Relaxed structures from a DFT study of C at the coincidence interface of Mo(110) with β-Si3N4(0001)

They can include metastable forms and reference structures, such as a clean host or a free molecule. Learned potentials proposed many of the starting structures, and made any amorphous part.

A periodic cell (CMo90N64Si48), relaxed in r2SCAN with the first 43 atoms held:
203
Lattice="0 7.7175 0 -13.6428 0 0 -1.589 -1.1952 25.0863" pbc="T T T"
Mo -8.42 0.877 0.298
Mo -11.044 1.123 0.42
Mo -5.679 1.087 0.377
Mo -12.134 3.573 0.398
Mo -6.43 3.648 0.365
Mo -1.152 3.65 0.389
Mo -9.145 3.692 0.401
Mo -12.894 6.326 0.419
Mo -1.97 6.362 0.403
Mo -0.095 1.065 0.539
Mo -3.803 3.901 0.468
Mo -4.747 6.328 0.488
Mo -2.956 1.171 0.599
Mo -10.226 6.048 0.669
Mo -7.429 6.262 0.733
N -11.529 1.501 22.033
N -2.222 1.028 22.066
N -6.637 1.457 22.091
Si -14.833 2.458 22.116
N -9.056 4.964 22.099
N -4.761 5.199 22.065
N -13.46 5.405 22.12
Si -10.848 -0.092 22.189
Si -8.401 1.648 22.213
Si -4.013 3.615 22.18
N -2.261 3.849 22.215
Si -1.586 5.47 22.223
Si -7.99 6.339 22.232
N -9.079 0.025 22.329
N -4.514 -0.034 23.431
Si -12.052 2.371 23.426
N -13.751 2.521 23.428
Si -2.784 0.249 23.51
Si -5.623 1.343 23.496
Si -12.49 5.491 23.542
Si -5.175 6.053 23.508
N -11.491 -0.788 23.635
N -8.998 2.539 23.582
N -4.45 2.666 23.573
N -11.335 4.028 23.596
Si -9.538 4.213 23.588
N -6.906 6.341 23.62
N -2.11 6.243 23.74
Mo -10.145 2.355 2.572
Mo -7.403 2.4 2.595
Mo -1.964 2.444 2.65
Mo -13.802 4.974 2.595
Mo -11.973 7.514 2.637
Mo -6.492 -0.106 2.712
Mo -12.892 2.39 2.688
Mo -4.695 2.438 2.666
Mo -11.07 4.905 2.676
Mo -8.304 4.923 2.739
Mo -5.588 4.966 2.717
Mo -2.875 5.011 2.669
Mo -9.239 7.546 2.676
Mo -1.062 7.536 2.663
Mo -3.802 7.553 2.674
Mo -13.782 1.114 4.874
Mo -11.047 1.099 4.883
Mo -8.337 1.111 4.875
Mo -5.593 1.121 4.875
Mo -2.862 1.115 4.891
Mo -11.966 3.66 4.878
Mo -9.234 3.662 4.879
Mo -6.5 3.675 4.899
Mo -3.762 3.693 4.895
Mo -1.042 3.697 4.882
Mo -12.867 6.248 4.871
Mo -10.151 6.25 4.888
Mo -7.418 6.257 4.908
Mo -4.693 6.256 4.901
Mo -1.951 6.261 4.891
Mo -11.958 -0.177 7.105
Mo -9.222 -0.173 7.104
Mo -6.497 -0.168 7.126
Mo -3.758 -0.162 7.105
Mo -1.03 -0.176 7.102
Mo -12.859 2.398 7.1
Mo -10.131 2.393 7.096
Mo -7.397 2.408 7.105
Mo -4.677 2.407 7.099
Mo -1.943 2.403 7.109
Mo -13.766 4.964 7.116
Mo -11.046 4.961 7.108
Mo -8.325 4.973 7.106
Mo -5.576 4.983 7.122
Mo -2.846 4.981 7.117
Mo -11.044 1.128 9.308
Mo -8.301 1.124 9.32
Mo -5.59 1.061 9.303
Mo -2.853 1.107 9.311
Mo -13.788 1.169 9.339
Mo -9.213 3.681 9.328
Mo -6.51 3.706 9.295
Mo -3.75 3.684 9.33
Mo -1.012 3.688 9.331
Mo -10.131 6.233 9.334
Mo -7.397 6.243 9.345
Mo -12.845 6.254 9.311
Mo -1.942 6.294 9.342
Mo -11.915 3.662 9.357
Mo -4.683 6.245 9.356
Mo -4.727 2.459 11.342
Mo -9.167 -0.148 11.409
Mo -1.015 -0.195 11.51
Mo -11.994 -0.135 11.453
Mo -7.376 2.426 11.491
Mo -2.685 4.912 11.507
Mo -13.524 4.957 11.505
Mo -6.49 -0.061 11.634
Mo -10.166 2.342 11.583
Mo -12.868 2.36 11.574
Mo -8.319 4.855 11.563
Mo -10.947 5.035 11.565
Mo -5.607 5.058 11.576
Mo -3.782 -0.118 11.682
Mo -2.05 2.243 11.686
C -4.013 5.889 12.724
N -2.367 0.654 13.114
N -11.554 1.423 13.343
N -2.369 3.651 13.336
Si -1.365 6.079 13.444
N -6.797 1.334 13.469
Si -4.097 3.487 13.509
N -9.105 4.982 13.538
Si -10.904 -0.29 13.572
Si -8.533 1.608 13.585
Si -14.314 3.346 13.575
Si -8.018 6.353 13.592
N -9.176 -0.03 13.673
N -4.685 5.193 13.713
N -13.665 5.001 13.778
N -4.63 0.022 14.82
Si -2.864 0.239 14.79
Si -12.052 2.234 14.849
N -11.369 3.86 14.843
Si -5.722 1.407 14.864
Si -9.618 4.082 14.912
N -13.795 2.469 14.97
N -8.925 2.484 15.024
N -4.635 2.774 14.99
Si -12.449 5.22 15.008
Si -5.324 6.149 15.026
N -7.053 6.293 15.041
N -2.062 6.414 14.974
N -11.466 6.665 15.021
N -2.336 1.071 16.273
N -11.609 1.408 16.334
Si -1.243 2.449 16.323
N -2.295 3.875 16.284
Si -10.884 -0.188 16.426
N -9.129 0.004 16.422
N -6.652 1.439 16.369
Si -8.406 1.617 16.431
Si -4.062 3.665 16.376
N -9.139 4.906 16.393
N -13.448 5.301 16.439
N -4.81 5.268 16.423
Si -1.569 5.483 16.369
Si -8.083 6.307 16.448
Si -2.823 0.21 17.743
N -4.585 0.013 17.771
Si -5.632 1.432 17.789
Si -12.13 2.272 17.761
N -13.9 2.409 17.774
N -4.559 2.833 17.821
N -11.41 3.882 17.801
Si -9.646 4.069 17.831
Si -5.306 6.122 17.845
N -2.065 6.331 17.812
N -8.884 2.479 17.863
Si -12.453 5.303 17.858
N -7.071 6.292 17.87
N -11.39 6.71 17.871
N -2.295 1.029 19.2
N -11.617 1.443 19.209
N -6.613 1.466 19.241
Si -1.239 2.444 19.217
N -2.282 3.867 19.241
Si -10.858 -0.147 19.293
N -9.099 0.029 19.331
Si -8.376 1.637 19.3
Si -4.039 3.667 19.264
N -9.12 4.915 19.265
N -13.446 5.347 19.286
N -4.807 5.256 19.258
Si -1.575 5.482 19.275
Si -8.057 6.323 19.315
Si -2.804 0.191 20.649
Si -12.109 2.321 20.625
N -13.874 2.449 20.639
N -11.368 -0.962 20.747
N -4.567 0.004 20.685
Si -5.611 1.427 20.669
N -8.87 2.486 20.736
N -4.523 2.808 20.698
N -11.391 3.932 20.718
Si -9.616 4.088 20.712
Si -12.435 5.353 20.707
Si -5.286 6.109 20.688
N -7.043 6.315 20.739
N -2.08 6.306 20.731

A periodic cell (CMo90N64Si48), relaxed in r2SCAN with the first 43 atoms held:
203
Lattice="0 7.7175 0 -13.6428 0 0 -1.589 -1.1952 25.0863" pbc="T T T"
Mo -8.42 0.877 0.298
Mo -11.044 1.123 0.42
Mo -5.679 1.087 0.377
Mo -12.134 3.573 0.398
Mo -6.43 3.648 0.365
Mo -1.152 3.65 0.389
Mo -9.145 3.692 0.401
Mo -12.894 6.326 0.419
Mo -1.97 6.362 0.403
Mo -0.095 1.065 0.539
Mo -3.803 3.901 0.468
Mo -4.747 6.328 0.488
Mo -2.956 1.171 0.599
Mo -10.226 6.048 0.669
Mo -7.429 6.262 0.733
N -11.529 1.501 22.033
N -2.222 1.028 22.066
N -6.637 1.457 22.091
Si -14.833 2.458 22.116
N -9.056 4.964 22.099
N -4.761 5.199 22.065
N -13.46 5.405 22.12
Si -10.848 -0.092 22.189
Si -8.401 1.648 22.213
Si -4.013 3.615 22.18
N -2.261 3.849 22.215
Si -1.586 5.47 22.223
Si -7.99 6.339 22.232
N -9.079 0.025 22.329
N -4.514 -0.034 23.431
Si -12.052 2.371 23.426
N -13.751 2.521 23.428
Si -2.784 0.249 23.51
Si -5.623 1.343 23.496
Si -12.49 5.491 23.542
Si -5.175 6.053 23.508
N -11.491 -0.788 23.635
N -8.998 2.539 23.582
N -4.45 2.666 23.573
N -11.335 4.028 23.596
Si -9.538 4.213 23.588
N -6.906 6.341 23.62
N -2.11 6.243 23.74
Mo -10.151 2.361 2.573
Mo -7.408 2.404 2.597
Mo -0.164 4.98 2.601
Mo -11.976 7.52 2.638
Mo -6.498 -0.104 2.714
Mo -12.9 2.395 2.691
Mo -4.7 2.441 2.669
Mo -1.969 2.449 2.653
Mo -11.076 4.911 2.681
Mo -8.31 4.928 2.741
Mo -5.592 4.97 2.718
Mo -2.88 5.013 2.67
Mo -1.068 7.538 2.665
Mo -9.245 7.552 2.677
Mo -3.807 7.557 2.675
Mo -13.794 1.123 4.877
Mo -11.063 1.115 4.889
Mo -8.347 1.117 4.878
Mo -5.601 1.126 4.882
Mo -2.877 1.122 4.894
Mo -11.982 3.674 4.883
Mo -9.243 3.671 4.883
Mo -6.509 3.682 4.902
Mo -3.774 3.699 4.898
Mo -1.058 3.703 4.892
Mo -12.881 6.26 4.877
Mo -10.164 6.259 4.892
Mo -7.427 6.265 4.909
Mo -4.701 6.258 4.904
Mo -1.967 6.27 4.899
Mo -11.972 -0.153 7.102
Mo -9.238 -0.155 7.103
Mo -6.504 -0.171 7.13
Mo -3.772 -0.165 7.127
Mo -1.056 -0.152 7.109
Mo -12.884 2.423 7.119
Mo -10.153 2.413 7.101
Mo -7.409 2.417 7.106
Mo -4.687 2.411 7.102
Mo -1.973 2.409 7.103
Mo -13.786 4.991 7.11
Mo -11.06 4.977 7.104
Mo -8.338 4.982 7.105
Mo -5.581 4.987 7.128
Mo -2.864 4.99 7.133
Mo -8.316 1.139 9.311
Mo -5.616 1.052 9.302
Mo -2.892 1.093 9.333
Mo -13.813 1.162 9.341
Mo -11.059 1.172 9.32
Mo -9.231 3.7 9.323
Mo -6.527 3.705 9.277
Mo -3.796 3.684 9.349
Mo -12.836 6.305 9.278
Mo -10.127 6.263 9.336
Mo -7.406 6.253 9.341
Mo -11.926 3.717 9.378
Mo -1.043 3.726 9.382
Mo -4.697 6.228 9.423
Mo -1.97 6.301 9.379
Mo -4.772 2.44 11.348
Mo -9.176 -0.128 11.401
C -1.015 3.697 11.384
Mo -1.059 -0.184 11.534
Mo -11.967 -0.026 11.464
Mo -7.4 2.409 11.49
Mo -8.262 4.854 11.545
Mo -6.472 -0.08 11.622
Mo -12.962 2.426 11.619
Mo -10.153 2.391 11.603
Mo -5.663 5.021 11.648
Mo -10.868 5.079 11.618
Mo -13.393 5.25 11.586
Mo -3.8 -0.173 11.716
Mo -2.757 4.881 11.658
Mo -2.27 2.11 11.85
N -2.383 0.548 13.188
N -11.566 1.425 13.319
N -6.801 1.318 13.457
Si -4.126 3.501 13.518
N -2.382 3.604 13.459
N -9.182 4.993 13.506
N -4.707 5.164 13.509
Si -1.4 6.075 13.487
Si -10.906 -0.308 13.571
Si -8.535 1.602 13.583
Si -14.303 3.345 13.601
Si -8.041 6.335 13.573
N -9.182 -0.031 13.664
N -13.675 5.005 13.817
N -4.63 -0.012 14.759
Si -5.723 1.38 14.848
Si -12.059 2.222 14.845
Si -2.877 0.197 14.852
N -11.377 3.847 14.853
Si -9.629 4.074 14.9
Si -5.284 6.074 14.874
N -13.797 2.457 14.994
N -8.919 2.481 15.019
N -4.646 2.754 14.987
Si -12.451 5.21 15.031
N -7.039 6.249 14.988
N -2.066 6.388 15.028
N -11.472 6.659 15.022
N -2.34 1.057 16.297
N -11.599 1.397 16.331
Si -1.242 2.432 16.342
N -2.292 3.852 16.317
N -4.795 5.257 16.35
Si -10.872 -0.199 16.425
N -9.115 -0.012 16.403
N -6.647 1.411 16.358
Si -8.399 1.604 16.423
Si -4.063 3.649 16.366
N -9.135 4.898 16.377
Si -1.566 5.455 16.406
Si -8.059 6.289 16.413
N -13.445 5.287 16.464
N -4.578 0 17.751
Si -2.821 0.195 17.763
Si -5.628 1.418 17.78
Si -12.122 2.262 17.761
N -13.893 2.392 17.786
N -4.563 2.825 17.815
N -11.401 3.873 17.804
Si -9.636 4.061 17.821
Si -5.295 6.105 17.789
N -7.06 6.274 17.843
N -2.064 6.318 17.835
N -8.875 2.47 17.853
Si -12.443 5.293 17.872
N -11.38 6.702 17.872
N -2.294 1.024 19.209
N -11.607 1.437 19.21
N -6.608 1.455 19.235
Si -1.234 2.436 19.225
N -4.804 5.252 19.228
Si -10.847 -0.154 19.293
N -9.089 0.021 19.322
Si -8.37 1.63 19.295
Si -4.039 3.661 19.257
N -2.279 3.857 19.251
N -9.11 4.907 19.255
N -13.441 5.34 19.297
Si -1.571 5.471 19.291
Si -8.044 6.314 19.297
Si -12.104 2.319 20.624
N -13.868 2.444 20.643
N -11.362 -0.965 20.748
N -4.566 -0.001 20.68
Si -2.805 0.187 20.655
Si -5.61 1.423 20.666
N -8.866 2.482 20.731
N -4.526 2.807 20.696
N -11.385 3.93 20.717
Si -9.608 4.086 20.707
Si -12.429 5.35 20.713
Si -5.284 6.101 20.671
N -7.041 6.308 20.73
N -2.08 6.302 20.738

A periodic cell (CMo89N64Si48), relaxed in r2SCAN with the first 43 atoms held:
202
Lattice="0 7.7175 0 -13.6428 0 0 -1.589 -1.1952 25.0863" pbc="T T T"
Mo -8.42 0.877 0.298
Mo -11.044 1.123 0.42
Mo -5.679 1.087 0.377
Mo -12.134 3.573 0.398
Mo -6.43 3.648 0.365
Mo -1.152 3.65 0.389
Mo -9.145 3.692 0.401
Mo -12.894 6.326 0.419
Mo -1.97 6.362 0.403
Mo -0.095 1.065 0.539
Mo -3.803 3.901 0.468
Mo -4.747 6.328 0.488
Mo -2.956 1.171 0.599
Mo -10.226 6.048 0.669
Mo -7.429 6.262 0.733
N -11.529 1.501 22.033
N -2.222 1.028 22.066
N -6.637 1.457 22.091
Si -14.833 2.458 22.116
N -9.056 4.964 22.099
N -4.761 5.199 22.065
N -13.46 5.405 22.12
Si -10.848 -0.092 22.189
Si -8.401 1.648 22.213
Si -4.013 3.615 22.18
N -2.261 3.849 22.215
Si -1.586 5.47 22.223
Si -7.99 6.339 22.232
N -9.079 0.025 22.329
N -4.514 -0.034 23.431
Si -12.052 2.371 23.426
N -13.751 2.521 23.428
Si -2.784 0.249 23.51
Si -5.623 1.343 23.496
Si -12.49 5.491 23.542
Si -5.175 6.053 23.508
N -11.491 -0.788 23.635
N -8.998 2.539 23.582
N -4.45 2.666 23.573
N -11.335 4.028 23.596
Si -9.538 4.213 23.588
N -6.906 6.341 23.62
N -2.11 6.243 23.74
Mo -10.164 2.354 2.58
Mo -7.42 2.397 2.608
Mo -0.181 4.972 2.6
Mo -11.991 7.515 2.643
Mo -6.512 -0.11 2.722
Mo -12.912 2.391 2.696
Mo -4.717 2.437 2.674
Mo -1.984 2.445 2.658
Mo -11.088 4.907 2.685
Mo -8.322 4.921 2.746
Mo -5.605 4.964 2.727
Mo -2.895 5.008 2.675
Mo -9.257 7.543 2.684
Mo -1.083 7.537 2.671
Mo -3.823 7.555 2.679
Mo -13.824 1.115 4.883
Mo -11.084 1.101 4.895
Mo -8.372 1.109 4.889
Mo -5.625 1.117 4.895
Mo -2.907 1.119 4.903
Mo -12.004 3.661 4.891
Mo -9.27 3.659 4.896
Mo -6.535 3.671 4.917
Mo -3.802 3.689 4.911
Mo -1.087 3.692 4.9
Mo -12.908 6.249 4.883
Mo -10.186 6.245 4.899
Mo -7.454 6.252 4.926
Mo -4.728 6.251 4.918
Mo -1.993 6.259 4.904
Mo -12.006 -0.167 7.097
Mo -9.277 -0.187 7.123
Mo -3.812 -0.178 7.142
Mo -1.121 -0.152 7.1
Mo -12.92 2.403 7.13
Mo -10.188 2.386 7.125
Mo -7.451 2.391 7.13
Mo -4.72 2.398 7.131
Mo -2.007 2.409 7.137
Mo -13.836 4.951 7.122
Mo -11.104 4.955 7.122
Mo -8.375 4.961 7.124
Mo -5.62 4.968 7.15
Mo -6.544 -0.186 7.152
Mo -2.911 4.983 7.16
Mo -13.037 6.337 9.168
Mo -5.646 1.039 9.324
Mo -11.108 1.104 9.341
Mo -8.356 1.086 9.334
Mo -6.559 3.682 9.31
Mo -2.928 1.084 9.371
Mo -13.865 1.177 9.358
Mo -9.268 3.638 9.351
Mo -3.82 3.688 9.408
Mo -1.102 3.709 9.414
Mo -10.22 6.183 9.376
Mo -7.469 6.211 9.361
Mo -2.049 6.261 9.431
Mo -11.945 3.703 9.468
Mo -4.766 6.235 9.452
C -11.742 5.488 10.688
Mo -11.99 -0.269 11.425
Mo -9.214 -0.151 11.449
Mo -4.776 2.402 11.39
Mo -1.054 -0.205 11.523
Mo -7.433 2.411 11.491
Mo -13.502 4.933 11.489
Mo -6.519 -0.101 11.638
Mo -10.237 2.225 11.608
Mo -12.966 2.274 11.583
Mo -8.362 4.788 11.597
Mo -5.729 5.044 11.65
Mo -2.122 2.242 11.737
Mo -2.885 4.993 11.662
Mo -3.825 -0.094 11.817
N -2.325 0.656 13.135
N -6.761 1.334 13.449
N -11.534 1.438 13.365
N -2.333 3.643 13.356
Si -1.324 6.079 13.442
Si -4.084 3.518 13.497
N -4.644 5.186 13.486
Si -10.888 -0.246 13.566
Si -8.498 1.593 13.599
Si -14.275 3.329 13.578
N -8.955 4.931 13.551
Si -7.949 6.342 13.591
N -9.137 -0.047 13.682
N -13.622 4.988 13.751
N -4.557 0.018 14.691
Si -2.795 0.243 14.802
Si -5.672 1.4 14.833
N -11.313 3.865 14.836
Si -12.004 2.247 14.865
Si -9.561 4.079 14.906
Si -5.211 6.099 14.861
N -13.747 2.475 14.982
N -8.894 2.469 15.027
N -4.591 2.774 14.974
Si -12.401 5.216 14.987
N -6.955 6.296 15.013
N -1.997 6.423 14.983
N -11.423 6.662 15.003
N -2.293 1.078 16.277
N -11.562 1.402 16.34
N -6.601 1.427 16.344
Si -1.198 2.456 16.329
N -2.248 3.876 16.282
N -4.737 5.281 16.343
Si -10.833 -0.199 16.416
N -9.073 -0.013 16.408
Si -8.36 1.602 16.425
Si -4.016 3.669 16.357
N -9.08 4.901 16.384
N -13.401 5.295 16.425
Si -1.52 5.482 16.369
Si -8.006 6.296 16.417
N -4.543 0.015 17.731
Si -2.784 0.209 17.739
Si -5.594 1.433 17.773
Si -12.09 2.267 17.764
N -13.863 2.408 17.781
N -4.53 2.843 17.804
N -11.369 3.877 17.796
Si -9.603 4.065 17.818
Si -5.258 6.119 17.785
N -2.025 6.332 17.809
N -8.844 2.471 17.852
Si -12.414 5.297 17.851
N -7.022 6.282 17.853
N -11.351 6.705 17.863
N -2.273 1.03 19.199
N -11.591 1.438 19.214
N -6.584 1.462 19.226
Si -14.858 2.445 19.217
N -2.259 3.866 19.238
N -4.778 5.265 19.227
Si -10.829 -0.153 19.291
N -9.069 0.022 19.322
Si -8.349 1.632 19.294
Si -4.018 3.671 19.254
N -9.088 4.909 19.257
N -13.42 5.344 19.277
Si -1.549 5.48 19.272
Si -8.023 6.316 19.298
Si -2.792 0.19 20.645
Si -12.096 2.321 20.624
N -13.861 2.448 20.643
N -11.354 -0.964 20.745
N -4.554 0.003 20.675
Si -5.6 1.427 20.665
N -8.856 2.483 20.728
N -4.515 2.813 20.691
N -11.377 3.931 20.714
Si -9.6 4.087 20.704
Si -12.423 5.352 20.707
Si -5.272 6.105 20.67
N -7.03 6.31 20.735
N -2.066 6.305 20.726

A slab (CMo90N64Si48), relaxed in r2SCAN with the first 43 atoms held:
203
Lattice="0 7.7175 0 -13.6428 0 0 0 0 36.51" pbc="T T F"
N -2.222 1.028 15.489
N -11.529 1.501 15.456
N -6.637 1.457 15.515
Si -1.19 2.458 15.539
N -9.056 4.964 15.523
N -4.761 5.199 15.489
N -13.46 5.405 15.544
Si -8.401 1.648 15.637
Si -4.013 3.615 15.604
N -2.261 3.849 15.639
Si -1.586 5.47 15.646
Si -10.848 7.625 15.613
Si -7.99 6.339 15.655
N -9.079 0.025 15.752
Si -12.052 2.371 16.849
Si -2.784 0.249 16.934
Si -5.623 1.343 16.92
N -0.108 2.521 16.851
Si -5.175 6.053 16.932
N -4.514 7.683 16.855
N -8.998 2.539 17.006
N -4.45 2.666 16.996
N -11.335 4.028 17.02
Si -9.538 4.213 17.011
Si -12.49 5.491 16.966
N -6.906 6.341 17.044
N -11.491 6.929 17.059
N -2.11 6.243 17.164
Mo -10.009 7.399 18.808
Mo -0.08 2.378 18.908
Mo -10.734 2.497 18.911
Mo -8.019 2.453 18.875
Mo -2.741 2.455 18.899
Mo -0.84 5.131 18.929
Mo -3.559 5.167 18.913
Mo -12.633 7.645 18.93
Mo -7.268 7.608 18.887
Mo -5.392 2.706 18.978
Mo -6.336 5.132 18.998
Mo -1.684 7.586 19.049
Mo -4.545 7.692 19.109
Mo -11.815 4.852 19.179
Mo -9.018 5.067 19.243
N -2.411 3.794 6.498
N -9.099 0.028 6.714
N -1.873 0.23 6.81
N -11.558 1.437 6.896
N -6.641 1.445 6.904
N -9.151 4.946 6.908
N -4.888 5.222 6.893
Si -10.787 0.058 7.146
Si -8.218 1.483 7.146
Si -3.954 3.921 7.079
N -0.086 5.213 7.13
Si -8.27 6.264 7.151
Si -1.348 6.433 7.175
Si -0.993 3.717 7.253
N -4.594 0.026 8.237
Si -5.61 1.452 8.237
Si -12.1 2.283 8.24
Si -5.301 6.111 8.231
Si -2.849 0.13 8.27
N -0.218 2.624 8.313
N -4.471 2.807 8.323
N -11.401 3.898 8.257
Si -9.633 4.082 8.263
N -8.933 2.447 8.364
Si -12.442 5.278 8.38
N -7.088 6.366 8.373
N -11.387 6.698 8.351
N -2.233 6.223 8.601
N -2.277 1.004 9.723
Si -1.247 2.401 9.745
N -2.271 3.824 9.749
N -9.125 0.024 9.761
N -11.676 1.43 9.754
N -6.597 1.494 9.77
Si -8.354 1.64 9.828
Si -4.068 3.679 9.782
N -9.122 4.884 9.786
N -4.857 5.258 9.766
N -13.419 5.353 9.849
Si -8.071 6.301 9.834
Si -10.896 7.574 9.833
Si -1.565 5.426 9.914
N -4.567 0.004 11.195
Si -2.807 0.184 11.188
Si -5.607 1.429 11.199
Si -12.132 2.286 11.192
N -0.251 2.417 11.192
N -4.537 2.831 11.229
N -11.397 3.889 11.23
Si -9.634 4.071 11.232
Si -5.298 6.114 11.2
N -8.873 2.476 11.257
Si -12.432 5.311 11.273
N -7.071 6.307 11.256
N -2.06 6.304 11.318
N -11.371 6.725 11.268
N -2.283 1.023 12.635
N -11.609 1.448 12.633
Si -1.236 2.44 12.642
N -4.817 5.254 12.648
N -9.09 0.031 12.725
N -6.601 1.466 12.653
Si -8.361 1.639 12.707
Si -4.037 3.67 12.677
N -2.274 3.861 12.686
N -9.107 4.912 12.673
N -13.427 5.346 12.71
Si -1.56 5.468 12.747
Si -8.046 6.323 12.716
Si -10.847 7.578 12.707
Si -12.103 2.324 14.05
N -4.565 0 14.109
Si -2.805 0.191 14.078
Si -5.609 1.426 14.088
N -0.224 2.45 14.062
N -8.863 2.483 14.148
N -4.523 2.81 14.117
N -11.38 3.932 14.145
Si -9.604 4.088 14.127
Si -12.423 5.352 14.133
Si -5.284 6.102 14.091
N -7.044 6.315 14.151
N -2.078 6.306 14.178
N -11.358 6.758 14.162
Mo -11.742 1.158 21.086
Mo -9.006 1.204 21.11
Mo -1.756 3.777 21.105
Mo -13.568 6.318 21.147
Mo -6.294 1.241 21.182
Mo -3.56 1.247 21.16
Mo -0.846 1.194 21.21
Mo -12.668 3.711 21.195
Mo -7.188 3.771 21.23
Mo -4.472 3.813 21.183
Mo -10.841 6.347 21.193
Mo -2.659 6.338 21.181
Mo -8.094 6.416 21.23
Mo -5.402 6.36 21.186
Mo -9.903 3.726 21.252
Mo -13.573 2.465 23.4
Mo -10.842 2.472 23.409
Mo -8.106 2.482 23.42
Mo -5.371 2.491 23.406
Mo -2.652 2.496 23.407
Mo -0.831 5.049 23.398
Mo -11.758 5.059 23.409
Mo -9.03 5.067 23.429
Mo -6.297 5.06 23.416
Mo -3.559 5.062 23.404
Mo -12.657 7.622 23.41
Mo -9.948 7.642 23.403
Mo -7.205 7.643 23.397
Mo -4.47 7.638 23.411
Mo -1.747 7.63 23.39
Mo -11.757 1.21 25.644
Mo -9.027 1.214 25.642
Mo -6.291 1.204 25.632
Mo -3.561 1.2 25.624
Mo -0.831 1.204 25.637
Mo -12.663 3.769 25.644
Mo -9.932 3.776 25.629
Mo -7.201 3.778 25.633
Mo -4.467 3.767 25.642
Mo -1.739 3.761 25.642
Mo -13.573 6.345 25.628
Mo -5.383 6.349 25.63
Mo -2.653 6.33 25.626
Mo -10.84 6.367 25.636
Mo -8.113 6.358 25.636
Mo -11.714 5.112 27.834
Mo -1.787 7.58 27.835
Mo -13.57 2.486 27.899
Mo -10.845 2.52 27.899
Mo -8.108 2.498 27.863
Mo -5.387 2.478 27.863
Mo -2.65 2.456 27.892
Mo -3.567 5.027 27.877
Mo -0.823 5.044 27.896
Mo -9.008 5.081 27.873
Mo -6.288 5.055 27.868
Mo -12.675 7.65 27.897
Mo -7.207 7.641 27.869
Mo -4.488 7.614 27.868
Mo -9.932 7.665 27.881
Mo -9.014 1.234 30.017
Mo -6.323 1.192 30.003
Mo -3.661 1.178 30.009
Mo -11.798 1.275 30.012
Mo -4.479 3.744 30.013
Mo -1.696 3.706 30.006
Mo -9.834 3.798 30.009
Mo -7.172 3.785 30.004
Mo -13.572 6.348 30.015
Mo -5.394 6.319 30.007
Mo -2.736 6.266 30.024
Mo -10.761 6.434 30.03
Mo -8.104 6.375 30.009
Mo -1.042 0.902 30.055
Mo -12.453 4.077 30.057
C -13.57 2.49 30.457
